Relaxed surfaces of ZrHfAs (Pnnm)

Miller indices refer to the conventional cell with roughly a = 12.5 Å, b = 15.4 Å, c = 3.7 Å. A slab's termination, or an adsorbate's site, needn't be the most stable one. Unless it was free, the lattice is the bulk crystal's, which may come from another functional.

A (100) slab with As4Zr2 beyond the crystal's formula (16 As, 12 Hf and 14 Zr atoms), relaxed in r2SCAN:
42
Lattice="3.7257 0 0 0 15.4415 0 0 0 29.9103" pbc="T T F"
As 1.863 13.154 7.806
Zr 0 15.049 7.858
As 1.863 1.349 8.823
As 0 9.099 8.794
As 0 5.414 9.417
Zr 1.863 10.946 9.364
Zr 1.863 7.358 9.895
Hf 1.863 14.163 10.386
Zr 1.863 3.816 10.505
Hf 0 1.143 10.747
As 0 12.156 11.061
Hf 0 9.331 11.565
Hf 0 6.11 12.14
As 0 3.271 12.501
Hf 0 14.278 12.877
Zr 1.863 11.671 13.042
Hf 1.863 1.27 13.219
Zr 1.863 8.04 13.805
Zr 1.863 4.509 14.149
As 0 10.034 14.22
As 1.863 14.058 14.846
As 0 6.338 15.064
As 1.863 2.313 15.69
Zr 0 12.23 15.762
Zr 0 0.32 16.105
Hf 0 8.991 16.691
Zr 0 3.951 16.868
Hf 1.863 6.557 17.033
As 1.863 10.992 17.409
Hf 1.863 13.83 17.77
Hf 1.863 1.611 18.345
As 1.863 4.435 18.849
Hf 1.863 8.864 19.163
Zr 0 11.537 19.405
Hf 0 6.442 19.524
Zr 0 15.079 20.016
Zr 0 3.225 20.546
As 1.863 13.135 20.494
As 1.863 1.379 21.116
As 0 9.069 21.088
As 0 5.433 22.105
Zr 1.863 7.328 22.052

A (100) slab with As4Zr2 beyond the crystal's formula (28 As, 24 Hf and 26 Zr atoms), relaxed in r2SCAN:
78
Lattice="7.4513 0 0 0 15.4415 0 0 0 29.1059" pbc="T T F"
Zr 0 2.93 7.761
As 0 9.064 8.318
As 3.726 9.071 8.333
As 1.917 1.416 8.561
As 5.533 1.415 8.558
As 0.001 5.349 8.89
As 3.724 5.403 9.033
Zr 1.858 10.827 9.098
Zr 5.593 10.826 9.095
Zr 1.87 7.372 9.473
Zr 5.581 7.37 9.471
Hf 1.871 14.181 10.003
Hf 5.58 14.181 10
Zr 1.875 3.818 10.19
Zr 5.575 3.819 10.188
Hf 3.726 1.194 10.425
Hf 7.45 1.183 10.421
As 0.001 12.222 10.551
As 3.725 12.206 10.558
Hf 3.727 9.34 11.124
Hf 7.45 9.336 11.114
Hf 7.45 6.093 11.682
Hf 3.727 6.133 11.759
As 3.726 3.278 12.183
As 7.451 3.292 12.187
Hf 3.73 14.295 12.424
Hf 7.447 14.289 12.43
Zr 1.862 11.678 12.567
Zr 5.589 11.675 12.56
Hf 1.859 1.271 12.889
Hf 5.591 1.272 12.887
Zr 1.861 8.039 13.388
Zr 5.59 8.041 13.391
Zr 1.864 4.529 13.811
Zr 5.587 4.525 13.811
As -0.001 10.045 13.757
As 3.726 10.051 13.761
As 1.863 14.096 14.426
As 5.589 14.089 14.439
As 0 6.368 14.667
As 3.726 6.376 14.679
As 1.862 2.33 15.345
As 5.589 2.325 15.349
Zr 0.001 12.246 15.295
Zr 3.725 12.25 15.295
Zr 3.728 0.318 15.718
Zr 7.449 0.321 15.715
Hf 3.729 8.991 16.217
Hf 7.449 8.993 16.219
Zr 3.726 3.957 16.538
Zr 7.451 3.955 16.546
Hf 1.858 6.575 16.682
Hf 5.593 6.569 16.676
As 1.863 10.999 16.923
As 5.589 11.013 16.919
Hf 1.861 13.854 17.347
Hf 5.59 13.814 17.424
Hf 1.862 1.62 17.982
Hf 5.59 1.615 17.992
As 1.864 4.486 18.548
As 5.588 4.502 18.555
Hf 1.862 8.915 18.681
Hf 5.59 8.903 18.684
Zr 0.013 11.54 18.917
Zr 3.713 11.539 18.916
Hf 0.009 6.46 19.106
Hf 3.717 6.46 19.103
Zr 0.008 15.091 19.635
Zr 3.718 15.092 19.633
Zr 3.73 3.106 20.008
Zr 7.447 3.105 20.011
As 1.864 13.124 20.073
As 5.588 13.07 20.216
As 0.055 9.135 20.548
As 3.672 9.137 20.545
As 5.588 1.343 20.788
As 1.863 1.351 20.773
Zr 5.589 10.651 21.345

A (100) slab with As2Zr2 beyond the crystal's formula (14 As, 12 Hf and 14 Zr atoms), relaxed in r2SCAN:
40
Lattice="3.7257 0 0 0 15.4415 0 0 0 29.1059" pbc="T T F"
Zr 0 3.082 7.774
As 0 9.107 8.342
As 1.863 1.284 8.458
As 0 5.443 8.93
Zr 1.863 10.857 9.131
Zr 1.863 7.427 9.494
Hf 1.863 14.169 10.034
Zr 1.863 3.819 10.158
Hf 0 1.174 10.36
As 0 12.218 10.606
Hf 0 9.351 11.144
Hf 0 6.126 11.7
As 0 3.265 12.153
Hf 0 14.292 12.462
Zr 1.863 11.674 12.606
Hf 1.863 1.266 12.85
Zr 1.863 8.038 13.393
Zr 1.863 4.515 13.771
As 0 10.039 13.79
As 1.863 14.074 14.457
As 0 6.353 14.649
As 1.863 2.318 15.316
Zr 0 12.236 15.335
Zr 0 0.317 15.712
Hf 0 8.986 16.256
Zr 0 3.954 16.5
Hf 1.863 6.571 16.644
As 1.863 10.986 16.952
Hf 1.863 13.847 17.406
Hf 1.863 1.63 17.962
As 1.863 4.497 18.5
Hf 1.863 8.895 18.745
Zr 0 11.539 18.947
Hf 0 6.449 19.072
Zr 0 15.148 19.612
Zr 0 3.136 19.975
As 1.863 13.164 20.176
As 0 9.005 20.648
As 1.863 1.386 20.764
Zr 1.863 10.803 21.332

A (100) slab with As6Zr2 beyond the crystal's formula (30 As, 24 Hf and 26 Zr atoms), relaxed in r2SCAN:
80
Lattice="7.4513 0 0 0 15.4415 0 0 0 29.1059" pbc="T T F"
Zr 0 2.877 7.778
As 3.727 12.889 8.047
As 0 9.06 8.318
As 3.724 8.943 8.377
As 1.933 1.386 8.573
As 5.518 1.385 8.572
As 0.001 5.295 8.902
Zr 1.973 10.861 8.959
Zr 5.477 10.858 8.957
As 3.724 5.358 9.062
Zr 1.855 7.316 9.492
Zr 5.595 7.316 9.491
Hf 1.994 14.067 9.901
Hf 5.458 14.066 9.898
Zr 1.875 3.769 10.213
Zr 5.576 3.769 10.211
Hf 7.45 1.139 10.424
As 0 12.18 10.427
Hf 3.725 1.152 10.454
As 3.725 12.055 10.739
Hf 0 9.307 11.083
Hf 3.724 9.281 11.139
Hf 7.447 6.054 11.69
Hf 3.73 6.087 11.775
As 3.727 3.237 12.206
As 7.449 3.248 12.205
Hf 3.731 14.24 12.424
Hf 7.447 14.241 12.354
Zr 1.837 11.636 12.549
Zr 5.614 11.633 12.544
Hf 1.853 1.222 12.891
Hf 5.6 1.222 12.896
Zr 1.861 7.991 13.391
Zr 5.589 8.006 13.388
As -0.001 9.995 13.747
Zr 1.858 4.501 13.811
Zr 5.592 4.487 13.824
As 3.726 10.014 13.779
As 1.85 14.059 14.402
As 5.602 14.056 14.415
As 3.738 6.338 14.704
As 7.438 6.336 14.691
As 1.863 2.294 15.326
Zr 3.73 12.221 15.295
Zr 7.448 12.208 15.282
As 5.589 2.275 15.359
Zr 3.727 0.271 15.715
Zr 7.45 0.286 15.718
Hf 3.736 8.942 16.215
Hf 7.439 8.943 16.21
Zr 3.751 3.915 16.556
Zr 7.426 3.912 16.562
Hf 1.857 6.519 16.682
Hf 5.592 6.521 16.752
As 1.861 10.957 16.9
As 5.591 10.969 16.901
Hf 1.859 13.808 17.331
Hf 5.593 13.774 17.416
Hf 1.865 1.561 17.967
Hf 5.588 1.586 18.023
As 1.864 4.334 18.367
As 5.589 4.459 18.679
Hf 1.863 8.873 18.652
Hf 5.59 8.859 18.682
Zr 0.013 11.49 18.895
Zr 3.714 11.49 18.893
Hf 0.13 6.346 19.208
Hf 3.595 6.346 19.205
Zr 3.734 15.036 19.614
Zr 7.445 15.037 19.615
As 1.864 13.079 20.044
Zr 0.112 3.137 20.149
Zr 3.615 3.141 20.147
As 5.588 13.015 20.204
As 0.07 9.106 20.534
As 3.656 9.107 20.533
As 1.864 1.223 20.729
As 5.588 1.339 20.787
As 1.861 5.168 21.059
Zr 5.589 10.598 21.328

A (100) slab with As2 beyond the crystal's formula (26 As, 24 Hf and 24 Zr atoms), relaxed in r2SCAN:
74
Lattice="7.4513 0 0 0 15.4415 0 0 0 27.69" pbc="T T F"
As 5.589 14.096 7.646
As 1.861 14.096 7.651
As 3.724 6.449 8.047
As 1.869 2.3 8.329
As 5.581 2.299 8.326
Zr 0 12.36 8.425
Zr 3.725 12.359 8.402
Zr 0 0.349 8.785
Zr 3.724 0.351 8.778
Hf 3.726 8.924 9.342
Hf 7.45 9.091 9.288
Zr 3.726 3.901 9.373
Zr 7.45 3.774 9.53
Hf 1.645 6.573 9.624
Hf 5.802 6.571 9.626
As 1.884 10.984 9.892
As 5.565 10.985 9.893
Hf 5.583 13.829 10.449
Hf 1.867 13.826 10.46
Hf 1.867 1.601 11.068
Hf 5.583 1.601 11.065
As 1.877 4.449 11.416
As 5.574 4.448 11.419
Hf 1.861 8.857 11.709
Hf 5.591 8.853 11.708
Zr 0.006 11.488 11.892
Zr 3.719 11.482 11.906
Hf 3.726 6.444 12.075
Hf 7.451 6.417 12.166
Zr 3.725 15.115 12.716
Zr 7.45 15.114 12.714
Zr 0.003 3.18 13.097
Zr 3.722 3.194 13.064
As 1.861 13.125 13.119
As 5.589 13.105 13.077
As 0.003 9.079 13.711
As 3.723 9.079 13.71
As 1.865 1.358 13.98
As 5.585 1.358 13.979
As 3.728 5.404 14.571
As 7.45 5.385 14.613
Zr 1.866 10.915 14.626
Zr 5.586 10.901 14.593
Zr 1.863 7.394 14.974
Zr 5.589 7.394 14.976
Hf 5.589 14.138 15.524
Hf 1.862 14.164 15.615
Zr 1.87 3.761 15.784
Zr 5.582 3.767 15.798
Hf 3.727 1.136 15.981
Hf 7.448 1.132 15.982
As 0.015 12.169 16.271
As 3.711 12.17 16.274
Hf 0.006 9.322 16.625
Hf 3.721 9.322 16.622
Hf 0.006 6.108 17.241
Hf 3.722 6.105 17.23
As 0.023 3.264 17.797
As 3.704 3.264 17.798
Hf 3.943 14.293 18.066
Hf 7.238 14.292 18.064
Zr 5.59 11.495 18.16
Hf 1.863 1.204 18.348
Zr 1.863 11.622 18.317
Hf 5.59 1.37 18.402
Zr 1.864 8.072 18.912
Zr 5.588 8.07 18.905
Zr 1.864 4.638 19.288
Zr 5.589 4.639 19.265
As 0.007 10.02 19.364
As 3.72 10.021 19.361
As 1.865 14.17 19.643
As 0 6.375 20.044
As 3.727 6.375 20.039

A (100) slab with As2 beyond the crystal's formula (14 As, 12 Hf and 12 Zr atoms), relaxed in r2SCAN:
38
Lattice="3.7257 0 0 0 15.4415 0 0 0 27.69" pbc="T T F"
As 1.863 14.101 7.634
As 0 6.474 7.944
As 1.863 2.316 8.334
Zr 0 12.349 8.386
Zr 0 0.356 8.77
Hf 0 8.966 9.323
Zr 0 3.928 9.366
Hf 1.863 6.572 9.731
As 1.863 10.954 9.844
Hf 1.863 13.805 10.426
Hf 1.863 1.609 11.052
As 1.863 4.429 11.424
Hf 1.863 8.866 11.737
Zr 0 11.464 11.878
Hf 0 6.424 12.182
Zr 0 15.102 12.673
Zr 0 3.182 13.077
As 1.863 13.097 13.061
As 0 9.057 13.739
As 1.863 1.337 13.951
As 0 5.377 14.629
Zr 1.863 10.903 14.613
Zr 1.863 7.381 15.017
Hf 1.863 14.144 15.508
Zr 1.863 3.744 15.812
Hf 0 1.145 15.953
As 0 12.15 16.266
Hf 0 9.329 16.638
Hf 0 6.084 17.264
As 0 3.234 17.846
Hf 0 14.293 17.959
Zr 1.863 11.649 18.324
Hf 1.863 1.245 18.367
Zr 1.863 8.076 18.92
Zr 1.863 4.629 19.304
As 0 10.036 19.356
As 1.863 14.194 19.746
As 0 6.381 20.056

A (100) slab with As2Zr2 beyond the crystal's formula (26 As, 24 Hf and 26 Zr atoms), relaxed in r2SCAN:
76
Lattice="3.7257 0 0 0 30.883 0 0 0 29.1059" pbc="T T F"
Zr 1.863 20.087 7.754
As 1.863 14.054 8.334
As 0 21.885 8.434
As 1.863 29.534 8.373
As 1.863 17.722 8.909
As 1.863 2.311 9.065
Zr 0 12.301 9.117
Zr 0 27.793 9.142
Zr 0 0.357 9.505
Zr 0 15.738 9.477
Hf 0 8.97 10.04
Hf 0 24.45 10.016
Zr 0 19.348 10.136
Zr 0 3.831 10.243
Hf 1.863 6.55 10.349
Hf 1.863 21.996 10.337
As 1.863 10.965 10.616
As 1.863 26.407 10.606
Hf 1.863 13.82 11.135
Hf 1.863 29.271 11.181
Hf 1.863 17.038 11.681
Hf 1.863 1.601 11.801
As 1.863 19.901 12.131
As 1.863 4.442 12.181
Hf 1.863 8.844 12.421
Hf 1.863 24.315 12.441
Zr 0 11.482 12.606
Zr 0 26.94 12.615
Hf 0 6.433 12.812
Hf 0 21.897 12.825
Zr 0 15.126 13.376
Zr 0 30.558 13.461
Zr 0 18.648 13.748
Zr 0 3.177 13.83
As 1.863 13.125 13.779
As 1.863 28.561 13.831
As 0 9.085 14.436
As 0 24.523 14.425
As 1.863 16.813 14.633
As 1.863 1.352 14.722
As 0 5.405 15.308
Zr 1.863 10.923 15.318
As 0 20.839 15.295
Zr 1.863 26.345 15.318
Zr 1.863 7.406 15.698
Zr 1.863 22.835 15.679
Hf 1.863 14.182 16.239
Hf 1.863 29.588 16.338
Zr 1.863 3.769 16.509
Zr 1.863 19.213 16.483
Hf 0 16.6 16.63
Hf 0 1.117 16.723
As 0 12.182 16.932
As 0 27.601 16.974
Hf 0 24.761 17.347
Hf 0 9.32 17.386
Hf 0 21.542 17.945
Hf 0 6.107 17.951
As 0 3.254 18.502
As 0 18.678 18.487
Hf 0 14.276 18.725
Hf 0 29.714 18.81
Zr 1.863 11.634 18.928
Zr 1.863 26.985 18.91
Hf 1.863 1.262 19.102
Hf 1.863 16.722 19.058
Zr 1.863 8.032 19.596
Zr 1.863 23.503 19.634
Zr 1.863 4.603 19.987
Zr 1.863 20.048 19.969
As 0 25.458 20.082
As 0 10.012 20.158
As 1.863 14.171 20.63
As 0 6.36 20.753
As 0 21.786 20.752
Zr 0 12.374 21.312

A (100) slab with As6Zr6 beyond the crystal's formula (30 As, 24 Hf and 30 Zr atoms), relaxed in r2SCAN:
84
Lattice="3.7257 0 0 0 30.883 0 0 0 29.9103" pbc="T T F"
As 1.863 28.626 7.77
Zr 0 30.534 7.784
Zr 0 3.094 8.089
Zr 0 18.523 8.151
As 0 9.087 8.749
As 0 24.578 8.746
As 1.863 16.726 8.839
As 1.863 1.337 8.926
As 0 20.895 9.299
As 0 5.406 9.357
Zr 1.863 26.424 9.35
Zr 1.863 10.838 9.538
Zr 1.863 7.403 9.894
Zr 1.863 22.881 9.877
Hf 1.863 14.161 10.428
Hf 1.863 29.618 10.356
Zr 1.863 19.264 10.529
Zr 1.863 3.765 10.565
Hf 0 16.613 10.74
Hf 0 1.144 10.856
As 0 12.209 11.005
As 0 27.62 11.052
Hf 0 24.786 11.53
Hf 0 9.339 11.553
Hf 0 6.118 12.12
Hf 0 21.575 12.068
As 0 18.709 12.523
As 0 3.266 12.586
Hf 0 14.293 12.855
Hf 0 29.712 12.889
Zr 1.863 11.672 13.006
Zr 1.863 27.119 13.035
Hf 1.863 16.709 13.228
Hf 1.863 1.25 13.294
Zr 1.863 8.035 13.805
Zr 1.863 23.489 13.765
Zr 1.863 19.96 14.137
Zr 1.863 4.519 14.191
As 0 10.04 14.197
As 0 25.48 14.192
As 1.863 14.081 14.853
As 1.863 29.504 14.872
As 0 21.788 15.03
As 0 6.355 15.065
As 1.863 2.316 15.746
Zr 0 12.241 15.736
As 1.863 17.763 15.687
Zr 0 27.681 15.756
Zr 0 0.311 16.133
Zr 0 15.772 16.117
Hf 0 24.411 16.633
Hf 0 8.989 16.665
Zr 0 3.949 16.923
Zr 0 19.4 16.861
Hf 1.863 21.991 17.017
Hf 1.863 6.57 17.061
As 1.863 10.994 17.357
As 1.863 26.422 17.354
Hf 1.863 13.859 17.808
Hf 1.863 29.275 17.824
Hf 1.863 1.615 18.387
Hf 1.863 17.067 18.351
As 1.863 19.895 18.844
As 1.863 4.492 18.924
Hf 1.863 24.296 19.07
Hf 1.863 8.901 19.153
Zr 0 11.548 19.352
Zr 0 26.92 19.374
Hf 0 6.449 19.486
Hf 0 21.887 19.554
Zr 0 15.162 20.001
Zr 0 30.561 20.046
Zr 0 3.119 20.395
Zr 0 18.696 20.541
As 1.863 13.18 20.579
As 1.863 28.561 20.585
As 0 24.483 21
As 0 9.017 21.054
As 1.863 16.851 21.136
As 1.863 1.368 21.189
Zr 1.863 10.816 21.736
Zr 1.863 26.24 21.841
As 0 20.885 22.137
Zr 1.863 22.792 22.132

A (100) slab with As6 beyond the crystal's formula (30 As, 24 Hf and 24 Zr atoms), relaxed in r2SCAN:
78
Lattice="7.4513 0 0 0 15.4415 0 0 0 29.0463" pbc="T T F"
As 3.726 12.902 8.061
As 0 9.082 8.32
As 3.725 8.967 8.366
As 1.864 1.281 8.604
As 5.586 1.288 8.6
Zr 1.978 10.876 8.945
Zr 5.472 10.874 8.946
As 0 5.372 9.016
As 3.726 5.377 9.036
Zr 1.848 7.327 9.469
Zr 5.603 7.329 9.468
Hf 1.987 14.091 9.905
Hf 5.464 14.09 9.901
Zr 1.856 3.766 10.063
Zr 5.595 3.765 10.06
Hf 3.728 1.104 10.385
Hf 7.449 1.104 10.375
As 0 12.181 10.437
As 3.726 12.059 10.737
Hf 0.001 9.334 11.08
Hf 3.724 9.295 11.131
Hf 3.729 6.07 11.744
Hf 7.448 6.073 11.74
As 3.727 3.242 12.1
As 7.45 3.242 12.099
Hf 3.728 14.249 12.422
Hf 7.449 14.25 12.353
Zr 1.845 11.649 12.56
Zr 5.606 11.649 12.56
Hf 1.856 1.25 12.832
Hf 5.595 1.252 12.847
Zr 1.863 8.009 13.362
Zr 5.588 8.021 13.358
Zr 1.861 4.501 13.742
As 0 10.008 13.74
Zr 5.59 4.492 13.755
As 3.725 10.017 13.778
As 1.851 14.057 14.394
As 5.601 14.059 14.396
As 3.738 6.337 14.652
As 7.439 6.339 14.651
As 1.863 2.296 15.268
As 5.588 2.288 15.306
Zr 3.728 12.221 15.305
Zr 7.45 12.213 15.291
Zr 0 0.3 15.689
Zr 3.725 0.289 15.684
Hf 3.733 8.971 16.214
Hf 7.445 8.972 16.199
Zr 3.743 3.928 16.486
Zr 7.433 3.929 16.487
Hf 1.86 6.529 16.625
Hf 5.591 6.529 16.694
As 1.861 10.963 16.947
As 5.59 10.963 16.948
Hf 1.86 13.791 17.302
Hf 5.592 13.793 17.307
Hf 1.865 1.574 17.915
Hf 5.587 1.613 17.967
As 1.863 4.338 18.309
As 5.589 4.461 18.609
Hf 1.861 8.824 18.662
Hf 5.591 8.825 18.671
Zr 3.733 11.487 18.984
Zr 7.445 11.485 18.986
Hf 0.125 6.369 19.146
Hf 3.601 6.37 19.141
Zr 3.741 15.048 19.577
Zr 7.436 15.049 19.578
As 1.863 13.098 20.01
As 5.588 13.092 20.03
Zr 0.116 3.154 20.101
Zr 3.611 3.155 20.101
As 0.003 9.009 20.447
As 3.724 9.001 20.442
As 1.864 1.247 20.68
As 5.588 1.362 20.727
As 1.863 5.181 20.985

A (100) slab (12 As, 12 Hf and 12 Zr atoms), relaxed in r2SCAN:
36
Lattice="3.7257 0 0 0 15.4415 0 0 0 27.69" pbc="T T F"
As 0 9.067 7.658
As 0 5.407 8.335
Zr 1.863 10.81 8.418
Zr 1.863 7.358 8.781
Hf 1.863 14.168 9.311
Zr 1.863 3.886 9.509
Hf 0 1.156 9.612
As 0 12.17 9.909
Hf 0 9.322 10.465
Hf 0 6.115 11.073
As 0 3.272 11.446
Hf 0 14.312 11.69
Zr 1.863 11.668 11.907
Hf 1.863 1.285 12.076
Zr 1.863 8.042 12.735
Zr 1.863 4.538 13.097
As 0 10.038 13.112
As 1.863 14.08 13.694
As 0 6.359 13.996
As 1.863 2.317 14.578
Zr 0 12.259 14.593
Zr 0 0.321 14.955
Hf 0 9.006 15.614
Zr 0 3.947 15.783
Hf 1.863 6.591 16
As 1.863 10.993 16.244
Hf 1.863 13.836 16.617
Hf 1.863 1.601 17.225
As 1.863 4.449 17.781
Hf 1.863 8.876 18.078
Zr 0 11.607 18.181
Hf 0 6.448 18.379
Zr 0 15.079 18.909
Zr 0 3.089 19.272
As 1.863 13.128 19.355
As 1.863 1.346 20.032
